Relaxed structures: amorphous Si60H33O7 at 1.896 g/cm³

A learned potential made each cell by melting and quenching, and DFT then relaxed it at 0 K.

A cell of the glass, at a fixed density (H42O9Si77), relaxed in r2SCAN+rVV10:
128
Lattice="12.7181 0 0 0 12.7181 0 0 0 12.7181" pbc="T T T"
H 11.518 11.761 0.144
Si 9.247 0.925 0.365
Si 1.897 0.073 0.522
H 11.943 7.391 0.455
Si 7.066 3.349 0.644
Si 12.45 3.542 0.644
H 7.846 4.604 0.592
O 5.506 3.847 0.697
H 9.817 5.107 0.837
Si 8.997 11.42 0.94
Si 3.923 3.626 0.953
O 0.807 4.782 0.952
H 0.829 11.88 1.034
H 6.354 6.133 1.114
Si 6.7 7.566 1.201
H 8.175 7.747 1.268
H 3.503 10.112 1.332
O 7.434 11.1 1.343
Si 1.933 5.795 1.564
O 3.306 4.9 1.778
O 3.86 2.276 1.882
Si 8.218 1.99 2.201
O 10.028 11.326 2.219
H 4.123 8.353 2.27
Si 2.714 1.201 2.417
H 12.161 1.091 2.614
H 1.545 2.065 2.719
Si 11.888 2.561 2.675
H 11.645 5.298 2.747
H 9.93 6.974 2.667
Si 6.573 10.741 2.676
H 7.351 0.946 2.81
Si 5.467 8.688 2.831
H 1.521 6.282 2.901
O 5.675 12.047 3.163
H 6.446 4.23 3.502
H 0.11 3.18 3.639
Si 10.765 6.155 3.581
Si 9.825 2.719 3.701
H 12.36 9.391 3.91
Si 10.032 11.583 3.85
H 1.688 8.684 4.162
H 11.649 7.044 4.364
Si 8.024 10.579 4.523
Si 3.048 0.339 4.654
Si 5.067 11.859 4.726
Si 7.033 4.657 4.806
Si 9.401 4.699 4.835
Si 4.735 9.502 4.901
Si 11.408 10.002 4.874
Si 10.258 0.873 5.027
H 9.121 7.443 4.999
H 7.549 1.803 5.195
H 3.96 5.713 5.235
H 6.406 5.92 5.239
Si 9.379 8.877 5.321
Si 2.505 9.131 5.323
H 3.565 3.324 5.397
H 0.006 3.494 5.491
H 1.792 4.936 5.934
Si 2.03 11.333 5.93
H 9.171 0.608 6.004
Si 2.845 2.22 6.098
Si 6.905 11.73 6.238
Si 7.309 2.809 6.262
H 11.886 6.48 6.332
Si 3.053 5.567 6.402
H 7.601 0.251 6.649
Si 11.96 0.746 6.641
Si 0.595 2.728 6.625
Si 12.54 11.165 6.604
O 5.637 7.322 6.807
Si 5.407 8.952 7.014
Si 9.196 3.956 7.071
Si 2.412 7.676 7.169
Si 9.187 9.188 7.578
Si 11.846 6.367 7.815
Si 7.104 10.142 7.932
H 10.2 10.247 7.873
Si 3.886 1.476 8.043
Si 3.056 12.032 7.969
Si 6.209 1.834 8.07
Si 5.884 6.396 8.145
Si 8.047 5.654 8.189
H 4.272 11.226 8.283
Si 4.009 4.928 8.445
Si 0.066 4.213 8.483
Si 9.745 7.167 8.589
Si 0.665 7.895 8.648
Si 3.829 8.666 8.711
Si 0.068 10.143 8.75
Si 11.071 0.98 8.759
Si 10.633 3.244 8.868
H 6.654 10.457 9.309
H 3.06 9.71 9.425
Si 5.629 3.556 9.503
Si 1.551 11.683 9.753
Si 1.985 4.858 9.916
O 8.24 12.16 9.87
Si 7.01 0.562 9.977
Si 5.267 7.488 10.133
Si 9.887 12.165 10.074
Si 4.083 2.058 10.349
Si 7.478 4.851 10.264
Si 11.051 10.118 10.294
Si 0.071 0.732 10.35
H 4.643 6.278 10.727
Si 1.085 6.877 10.747
Si 10.082 8.023 10.704
Si 9.38 3.656 10.797
Si 5.013 0.114 11.244
H 7.157 5.896 11.276
H 8.804 8.135 11.465
H 11.866 10.256 11.541
Si 7.909 2.031 11.589
Si 2.706 3.349 11.624
Si 3.039 11.512 11.576
H 6.633 9.952 11.749
Si 11.687 6.765 11.834
Si 11.096 0.137 11.957
Si 0.945 1.957 12.11
Si 5.771 8.781 12.073
H 3.713 6.603 12.286
Si 10.682 4.718 12.403
Si 2.486 7.396 12.581
H 5.44 0.415 12.65
Si 3.579 9.517 12.688
H 9.374 10.353 12.699

A cell of the glass, at a fixed density (H44O9Si79), relaxed in r2SCAN+rVV10:
132
Lattice="12.8223 0 0 0 12.8223 0 0 0 12.8223" pbc="T T T"
Si 4.407 11.615 0.004
H 1.285 11.727 0.037
Si 2.364 12.728 0.194
H 1.653 7.926 0.344
Si 12.448 2.228 0.49
Si 0.422 8.711 0.546
H 0.761 10.151 0.456
Si 9.938 8.81 0.586
Si 7.724 5.631 0.674
Si 12.068 4.531 0.82
Si 6.375 3.709 0.908
Si 4.123 9.459 0.915
H 5.399 12.305 0.877
Si 3.995 3.807 0.965
H 10.623 10.044 1.094
H 3.028 6.914 1.38
Si 9.906 5.152 1.525
Si 6.271 9.003 1.624
H 10.085 2.195 2.015
Si 2.908 5.572 2.005
H 3.114 9.442 2.019
Si 10.316 7.317 2.317
Si 2.154 0.438 2.434
H 7.365 1.144 2.427
H 4.946 1.402 2.483
Si 0.703 5 2.515
H 6.581 10.172 2.488
Si 3.669 2.158 2.639
Si 6.91 6.966 2.573
Si 0.047 1.35 2.68
Si 12.378 8.32 2.702
Si 7.239 2.587 2.816
Si 9.463 3.274 2.845
H 8.475 10.786 3.295
H 12.043 9.595 3.382
H 2.52 12.168 3.384
H 11.751 11.316 3.527
Si 8.695 7.676 3.87
O 9.934 0.149 4.023
Si 0.307 3.267 3.997
H 5.242 8.772 3.99
Si 11.568 12.717 3.95
Si 0.125 6.59 4.056
Si 3.642 5.664 4.175
H 6.695 4.659 4.338
Si 8.239 9.839 4.408
Si 5.899 5.934 4.472
Si 3.895 3.417 4.642
Si 10.905 3.603 4.59
Si 5.993 2.521 4.814
O 5.388 0.943 4.863
O 5.282 11.118 4.887
Si 5.962 9.602 5
O 7.57 12.354 5.219
Si 9.024 0.221 5.362
Si 11.148 5.742 5.358
O 12.141 0.081 5.495
H 9.137 10.179 5.535
Si 5.957 12.426 5.517
Si 1.849 6.214 5.551
O 8.808 1.781 5.723
H 2.923 10.39 5.665
H 10.872 2.711 5.776
H 0.193 8.894 5.762
Si 9.298 6.917 6.003
Si 1.04 4.027 6.156
Si 7.536 2.382 6.612
H 9.86 8.162 6.619
O 9.815 12.327 6.585
Si 1.12 8.151 6.675
Si 3.096 3.268 6.828
Si 5.771 6.305 6.858
Si 5.199 8.537 6.933
Si 3.031 9.503 6.86
Si 11.411 12.541 6.93
O 5.717 12.455 7.135
Si 12.087 4.962 7.308
H 11.934 11.239 7.394
H 3.322 1.949 7.475
H 8.459 9.906 7.568
Si 7.963 6.069 7.774
Si 6.755 0.609 7.971
Si 3.982 5.111 8.049
Si 8.266 3.8 8.325
Si 0.112 6.877 8.351
Si 10.639 3.54 8.471
H 7.774 12.52 8.53
Si 11.512 1.34 8.639
H 1.912 1.16 8.776
Si 3.666 10.371 8.932
H 0.413 10.672 8.912
H 11.161 9.395 8.957
Si 8.062 9.61 8.968
Si 5.747 9.319 9.056
O 6.02 1.446 9.162
Si 2.295 6.449 9.153
H 3.362 11.736 9.44
Si 8.859 7.428 9.527
Si 11.217 8.032 9.568
Si 0.773 0.937 9.707
H 8.673 10.641 9.841
Si 6.62 2.825 9.909
Si 4.715 4.179 10.098
Si 2.599 8.62 10.063
Si 0.49 11.487 10.15
H 8.762 0.361 10.177
H 0.001 3.452 10.32
H 1.138 8.845 10.303
Si 10.209 0.561 10.434
Si 11.446 4.007 10.587
Si 5.615 7.749 10.76
H 5.148 5.385 10.889
H 1.602 10.974 10.972
Si 1.844 5.564 11.246
H 10.47 10.354 11.309
Si 11.318 11.568 11.36
H 4.989 11.509 11.462
Si 7.656 7.081 11.568
Si 2.976 3.556 11.653
Si 1.472 1.744 11.829
Si 12.372 5.788 11.765
H 7.599 10.327 11.82
Si 10.574 2.298 11.935
Si 11.567 7.982 11.892
Si 3.78 8.084 11.948
H 5.378 1.357 12.025
Si 6.703 2.052 12.113
H 2.848 6.571 12.077
H 7.71 1.016 12.461
H 9.35 2.766 12.642
Si 7.776 9.122 12.675
H 11.636 11.872 12.783

A cell of the glass, at a fixed density (H42O9Si77), relaxed in r2SCAN+rVV10:
128
Lattice="12.7181 0 0 0 12.7181 0 0 0 12.7181" pbc="T T T"
Si 12.433 9.478 0.164
H 5.54 1.81 0.262
Si 8.635 9.524 0.283
Si 6.314 9.758 0.466
H 2.326 11.081 0.5
H 2.93 0.918 0.673
Si 1.912 4.904 0.703
Si 7.778 4.008 0.91
H 10.943 12.352 0.92
Si 10.117 0.862 0.977
Si 11.298 2.929 0.96
H 0.478 12.545 0.989
Si 0.997 11.161 1.142
H 7.136 0.598 1.425
H 1.752 8.716 1.386
Si 7.286 6.145 1.622
Si 11.392 7.832 1.631
Si 5.036 5.818 1.792
H 5.879 9.779 1.89
H 4.397 7.083 2.215
H 3.631 2.974 2.326
Si 9.752 9.339 2.331
Si 8.255 0.763 2.411
H 1.217 2.409 2.557
H 10.415 10.659 2.567
H 1.211 10.896 2.578
Si 2.218 8.291 2.733
Si 1.832 6.004 2.778
H 3.548 8.925 2.926
Si 7.967 2.967 3.048
Si 11.497 4.074 3.02
Si 4.318 4.016 3.148
H 11.705 12.405 3.166
Si 12.327 6.258 3.261
H 7.035 10.768 3.29
Si 0.349 2.543 3.775
Si 8.241 6.325 3.776
H 12.28 9.684 3.913
Si 7.439 11.998 4.022
H 1.272 12.446 3.998
Si 9.507 4.343 4.123
Si 12.628 0.288 4.161
Si 9.117 8.417 4.35
Si 6.132 3.435 4.391
O 6.011 0.021 4.528
Si 0.744 8.951 4.453
Si 2.884 5.077 4.623
H 4.271 7.885 4.667
H 2.95 2.068 5.021
O 3.736 11.409 5.042
H 10.133 1.331 5.071
Si 6.5 5.594 5.23
Si 1.916 3.078 5.376
H 5.942 2.483 5.513
Si 4.397 6.668 5.518
O 1.481 9.991 5.493
H 12.153 12.638 5.506
Si 12.61 7.058 5.559
Si 4.952 12.329 5.65
H 6.198 9.093 5.675
H 9.976 11.227 5.685
Si 7.654 9.148 5.981
Si 8.514 11.321 5.977
Si 2.629 10.859 6.125
Si 10.64 8.135 6.183
O 4.261 0.836 6.496
Si 9.956 1.718 6.508
Si 9.578 4.005 6.451
O 5.651 11.415 6.832
O 2.054 12.187 6.893
Si 7.785 5.333 7.147
H 6.951 1.099 7.319
Si 8.689 7.494 7.296
O 3.471 10.025 7.274
H 12.32 10.713 7.304
Si 8.263 0.408 7.419
Si 1.13 2.529 7.511
Si 3.149 0.435 7.649
H 12.211 12.533 7.642
Si 1.148 6.668 7.679
Si 3.599 6.841 7.702
Si 11.873 1.248 7.804
H 4.233 3.498 7.856
Si 11.425 9.665 7.857
Si 4.677 10.854 8.03
Si 10.932 4.71 8.2
O 2.379 1.69 8.287
Si 0.548 4.539 8.446
H 10.647 6.152 8.429
Si 4.448 4.818 8.513
O 3.958 12.186 8.707
H 5.446 10.019 8.939
Si 6.692 5.074 9.188
Si 12.571 8.092 9.215
H 5.81 2.104 9.437
Si 8.684 8.27 9.456
Si 9.813 10.419 9.452
Si 9.028 12.622 9.551
Si 4.496 7.646 9.788
Si 10.88 1.35 9.934
H 8.026 2.362 10.329
Si 6.678 2.99 10.267
Si 10.546 3.65 10.302
Si 6.767 7.207 10.333
H 2.216 5.776 10.44
Si 3.694 5.579 10.529
Si 10.631 7.616 10.613
H 5.48 11.34 10.649
H 7.982 12.621 10.614
Si 0.076 4.265 10.708
H 11.765 0.769 10.993
Si 1.043 8.432 11.226
H 3.261 2.032 11.271
H 1.689 0.214 11.409
Si 3.374 8.933 11.382
Si 10.508 9.772 11.589
Si 4.753 10.82 11.826
Si 0.538 6.193 11.97
Si 2.255 1.371 12.15
H 9.408 0.953 12.382
Si 5.881 3.165 12.462
Si 9.838 4.272 12.452
H 4.188 11.987 12.543
Si 0.708 3.042 12.63
Si 4.153 4.795 12.636
Si 10.96 6.361 12.569
Si 7.233 7.678 12.615
H 3.727 8.126 12.597

A cell of the glass, at a fixed density (H42O9Si76), relaxed in r2SCAN+rVV10:
127
Lattice="12.6672 0 0 0 12.6672 0 0 0 12.6672" pbc="T T T"
H 3.276 11.107 0.011
Si 7.535 10.399 0.143
Si 9.674 0.551 0.307
Si 10.909 9.421 0.266
Si 0.781 2.694 0.361
Si 11.469 4.132 0.368
Si 11.486 11.801 0.525
Si 2.507 12.127 0.751
H 3.414 0.612 1.017
H 8.586 5.408 1.019
O 3.752 8.718 0.993
H 1.21 8.841 1.015
O 2.475 6.387 1.063
Si 6.294 12.223 1.106
H 5.029 4.642 1.242
Si 5.581 6.006 1.337
Si 7.789 6.633 1.341
Si 9.04 10.031 1.863
Si 3.121 7.58 1.964
Si 10.929 7.719 2.027
H 11.894 11.573 1.955
Si 8.189 0.747 2.063
H 6.815 3.534 2.094
H 5.338 11.798 2.168
H 3.336 2.603 2.333
Si 11.721 5.49 2.262
H 0.534 5.551 2.385
Si 1.854 2.676 2.489
O 4.527 6.77 2.552
Si 8.771 7.97 2.915
Si 2.126 11.568 2.977
Si 7.57 2.773 3.133
O 2.321 8.216 3.168
H 12.223 0.811 3.307
H 1.58 3.907 3.276
Si 9.028 11.743 3.416
H 7.831 5.616 3.534
H 5.72 4.987 3.644
H 3.472 11.723 3.623
Si 1.004 0.837 3.679
Si 1.393 9.501 3.811
Si 11.799 8.951 3.869
Si 4.872 6.074 4.183
Si 8.569 4.598 4.34
Si 10.865 5.114 4.358
H 5.35 9.026 4.388
H 5.173 1.052 4.461
H 3.544 5.559 4.531
H 1.829 6.192 4.721
H 6.025 11.327 4.736
Si 6.207 2.054 4.866
Si 10.685 10.834 4.909
Si 7.463 11.506 5.072
Si 8.228 7.774 5.224
Si 5.874 7.907 5.224
Si 11.626 7.161 5.435
H 1.612 3.848 5.686
H 3.588 3.451 5.851
Si 1.243 6.893 5.885
Si 0.999 0.835 6.004
Si 11.281 3.53 5.99
H 5.392 5.017 6.006
Si 1.831 9.176 6.072
Si 8.809 9.891 6.062
Si 7.763 0.894 6.204
Si 5.024 3.559 6.212
H 3.284 9.349 6.38
Si 11.62 12.442 6.441
Si 10.034 1.558 6.486
Si 8.39 5.689 6.479
H 2.162 0.082 6.563
H 5.306 8.015 6.589
Si 0.791 3.066 6.653
H 5.452 10.56 6.998
Si 10.446 5.084 7.52
Si 11.046 7.351 7.712
Si 1.825 6.235 8.012
Si 0.856 9.893 8.133
Si 6.556 0.811 8.229
Si 6.141 11.186 8.163
H 3.274 6.48 8.297
Si 8.349 10.16 8.315
Si 5.39 2.879 8.412
Si 7.41 6.314 8.528
H 6.107 7.047 8.46
Si 12 11.621 8.642
Si 0.971 4.203 8.712
H 2.081 10.531 8.685
Si 9.73 1.449 8.798
Si 0.35 7.776 8.959
Si 9.123 8 9.029
H 3.823 8.88 9.063
H 4.096 2.787 9.152
Si 9.752 11.75 9.325
H 1.801 0.952 9.382
Si 11.416 4.429 9.507
O 5.157 11.011 9.463
H 1.838 3.541 9.72
Si 6.862 4.311 9.678
Si 0.502 0.554 9.999
Si 4.106 9.946 10.045
Si 11.48 2.173 10.097
Si 8.443 2.728 10.319
Si 7.137 0.823 10.52
H 2.924 10.637 10.567
H 6.103 4.665 10.92
H 6.815 7.611 11.034
Si 0.194 7.009 11.155
Si 9.81 7.921 11.334
O 4.903 9.293 11.339
H 4.163 0.312 11.379
O 1.244 5.714 11.401
Si 10.951 5.804 11.391
O 3.112 7.4 11.388
Si 8.635 11.899 11.358
H 1.141 9.97 11.591
Si 5.37 0.883 12.033
Si 10.121 2.55 11.977
H 3.543 4.854 11.96
H 1.817 3.206 12.081
Si 2.642 5.991 12.12
Si 4.283 8.14 12.231
Si 7.665 8.098 12.154
Si 0.63 0.371 12.343
Si 0.448 8.932 12.412
H 5.042 2.268 12.485
O 5.144 6.834 12.665

A cell of the glass, at a fixed density (H42O9Si77), relaxed in r2SCAN+rVV10:
128
Lattice="12.7181 0 0 0 12.7181 0 0 0 12.7181" pbc="T T T"
Si 7.419 1.932 0.042
Si 9.268 11.281 0.048
Si 4.822 11.851 0.008
Si 2.318 3.826 0.094
H 7.828 5.282 0.114
Si 8.213 9.22 0.312
H 10.724 11.184 0.38
Si 11.363 5.425 0.568
Si 0.552 6.754 0.555
Si 2.015 1.616 0.779
H 10.099 6.171 0.786
Si 5.989 9.801 0.811
H 0.309 8.149 1.015
Si 5.927 3.414 1.151
H 9.147 3.857 1.169
Si 8.465 0.342 1.376
H 0.985 10.568 1.438
H 8.743 8.553 1.538
Si 12.603 1.192 1.633
Si 3.741 0.351 1.71
H 11.6 4.541 1.738
H 11.702 2.356 1.772
H 6.545 4.586 1.817
Si 2.151 5.584 1.772
Si 3.586 7.471 1.821
H 9.72 0.94 1.925
H 4.889 7.027 2.415
Si 8.972 4.09 2.615
H 12.488 0.206 2.722
Si 5.213 1.885 2.769
O 8.406 5.622 2.892
H 11.672 6.565 3.071
Si 6.997 0.445 3.22
H 7.992 3.118 3.157
Si 6.129 9.554 3.175
H 10.263 3.881 3.312
Si 2.798 9.218 3.344
Si 3.223 11.632 3.478
O 12.179 9.732 3.749
O 9.528 9.913 3.777
Si 1.622 4.928 4.03
H 9.746 1.635 4.071
Si 5.548 11.589 4.106
Si 12.623 6.546 4.228
Si 0.721 8.8 4.329
Si 8.123 9.24 4.337
Si 7.961 6.013 4.411
O 11.176 12.081 4.428
Si 10.905 10.456 4.461
O 8.218 7.608 4.61
O 6.42 5.589 4.741
H 4.505 7.016 4.727
Si 4.588 8.496 4.67
Si 1.788 0.323 4.845
Si 8.552 1.17 4.815
Si 4.577 2.633 4.93
Si 2.217 2.696 4.902
Si 12.16 0.392 5.31
O 8.793 4.946 5.324
H 8.082 2.302 5.65
Si 11.78 2.787 5.591
H 8.99 0.066 5.705
H 10.132 7.405 5.687
O 7.823 10.049 5.749
Si 5.786 4.475 5.799
O 10.784 10.047 6.016
Si 10.131 4.444 6.148
Si 11.217 6.471 6.058
Si 6.495 10.996 6.139
Si 2.173 5.501 6.348
H 6.898 3.825 6.535
Si 1.099 9.35 6.598
Si 0.998 3.487 6.783
Si 4.997 9.389 6.813
Si 4.682 1.317 6.959
H 6.875 6.994 7.026
Si 2.761 12.698 6.95
Si 11.748 10.249 7.354
Si 3.005 10.429 7.448
H 7.777 1.03 7.496
H 9.664 4.018 7.499
Si 4.24 5.099 7.455
Si 6.629 0.095 7.622
Si 1.295 7.269 7.632
Si 11.947 12.613 7.64
Si 6.397 7.948 8.074
H 10.711 0.543 8.165
Si 11.819 6.883 8.226
Si 3.988 2.996 8.494
Si 1.248 0.585 8.643
H 7.029 4.8 8.613
Si 10.631 8.822 8.857
Si 1.674 2.86 8.959
H 11.514 5.623 8.95
Si 4.73 6.679 9.179
Si 8.292 8.925 9.177
Si 2.616 7.605 9.507
Si 2.413 9.916 9.641
H 8.485 3.234 9.677
H 0.934 10.165 9.692
H 10.139 11.406 9.707
Si 6.879 12.018 9.807
H 1.596 12.473 9.831
Si 7.291 4.091 9.898
H 6.104 10.755 10.014
H 11.113 9.212 10.215
H 10.53 4.336 10.345
Si 5.293 2.859 10.41
H 12.573 7.14 10.479
Si 9.097 12.045 10.547
H 9.416 0.791 10.562
Si 0.97 4.182 10.867
Si 1.136 6.549 10.995
H 12.485 0.671 11.091
Si 8.617 7.808 11.193
Si 5.931 0.77 11.363
H 10.066 7.469 11.359
Si 11.427 3.956 11.464
Si 7.449 5.825 11.504
Si 5.173 6.336 11.457
Si 3.229 10.312 11.794
H 11.06 2.583 11.909
H 8.383 2.671 11.899
H 0.074 9.856 12.031
Si 4.497 4.181 12.166
Si 0.468 0.261 12.333
Si 4.386 8.35 12.555
Si 1.076 10.744 12.679

A cell of the glass, at a fixed density (H44O9Si79), relaxed in r2SCAN+rVV10:
132
Lattice="12.8223 0 0 0 12.8223 0 0 0 12.8223" pbc="T T T"
Si 2.7 2.066 0.049
O 0.123 6.591 0.05
H 5.817 11.023 0.259
Si 8.737 11.474 0.346
O 10.714 5.266 0.507
Si 6.936 10.065 0.609
Si 8.964 1.829 0.731
H 2.516 5.171 0.681
O 9.333 8.025 0.674
Si 3.141 10.122 0.821
H 8.508 3.243 0.864
Si 11.356 1.677 0.977
H 1.724 9.754 1.134
Si 10.868 10.77 1.11
Si 11.948 6.061 1.242
Si 0.158 3.468 1.421
Si 6.1 4.509 1.418
Si 4.537 8.299 1.37
H 7.37 5.222 1.698
H 4.982 5.454 1.657
Si 5.546 0.596 1.774
H 3.783 7.112 1.834
Si 10.356 8.602 1.847
Si 7.959 0.1 2.004
O 11.484 7.394 2.023
O 12.6 4.924 2.189
Si 1.854 2.118 2.253
Si 3.512 11.948 2.298
Si 11.648 12.601 2.379
H 1.926 7.535 2.738
Si 6.133 9.405 2.723
Si 5.701 2.687 2.869
Si 1.187 0.021 3.015
H 8.754 5.762 2.965
Si 3.515 3.1 3.58
H 10.544 4.42 3.596
H 3.25 4.566 3.681
Si 9.622 12.722 3.71
Si 0.342 9.979 3.834
Si 4.682 10.769 3.961
Si 1.674 8.082 4.101
Si 9.859 8.471 4.124
H 12.294 2.868 4.215
Si 8.809 6.492 4.244
Si 7.21 8.239 4.432
H 12.132 6.224 4.486
Si 11.004 3.479 4.643
Si 7.179 2.746 4.703
H 5.005 6.091 4.691
Si 9.357 1.877 4.891
H 1.322 5.001 4.988
Si 3.581 8.987 5.123
Si 1.251 11.798 5.079
H 7.153 4.159 5.189
Si 0.623 6.299 5.185
Si 5.253 7.353 5.45
Si 11.413 9.71 5.358
H 8.884 5.645 5.45
Si 2.92 2.232 5.642
Si 9.703 11.354 5.653
Si 5.384 12.177 5.707
H 1.539 2.739 5.77
H 11.199 4.225 5.912
Si 8.088 9.694 6.146
Si 3.169 12.744 6.057
Si 6.118 1.493 6.319
H 12.762 2.293 6.504
H 5.026 4.364 6.812
Si 9.535 0.616 6.87
H 5.467 7.004 6.881
H 1.243 9.033 7.05
Si 4.509 2.992 7.089
H 7.511 5.59 7.221
H 5.221 9.434 7.166
Si 2.658 9.48 7.231
Si 6.183 10.572 7.201
Si 0.311 12.121 7.223
Si 12.81 6.608 7.395
Si 11.455 8.524 7.366
Si 0.083 1.541 7.775
Si 9.161 8.348 7.77
H 11.995 5.457 7.876
Si 7.607 1.202 8.038
Si 2.468 11.723 7.993
H 3.226 8.549 8.24
Si 8.266 6.247 8.314
H 1.138 6.776 8.319
Si 10.752 1.767 8.478
H 7.885 2.614 8.472
H 10.276 3.178 8.53
Si 12.273 10.37 8.523
H 9.384 5.354 8.713
Si 3.846 2.751 9.29
H 0.63 9.942 9.338
Si 1.509 2.497 9.363
H 4.924 8.201 9.403
H 5.473 5.425 9.464
H 7.356 6.453 9.461
Si 6.723 10.711 9.472
H 0.843 3.806 9.611
Si 8.794 9.669 9.677
Si 6.88 0.144 9.977
Si 10.654 11.05 9.995
Si 2.882 12.191 10.244
Si 10.448 0.51 10.354
Si 4.705 0.82 10.386
Si 4.647 4.651 10.427
H 0.566 7.359 10.466
Si 5.221 9.191 10.475
O 11.621 5.484 10.874
H 2.189 9.191 10.881
H 3.61 5.574 10.957
O 8.635 8.71 11.027
Si 1.458 1.016 11.166
H 1.49 4.749 11.349
Si 3.246 10.16 11.298
H 9.849 3.702 11.427
Si 12.357 6.873 11.37
H 7.324 3.484 11.452
O 9.149 6.191 11.528
O 11.122 7.952 11.531
Si 8.535 0.472 11.647
Si 10.3 5.052 11.757
H 0.4 10.168 11.825
Si 12.166 0.487 11.913
Si 9.535 7.731 11.908
Si 11.966 10.955 11.939
Si 5.983 3.684 12.077
H 6.844 6.948 12.309
Si 6.034 8.189 12.398
Si 4.967 1.624 12.539
Si 1.762 4.18 12.683
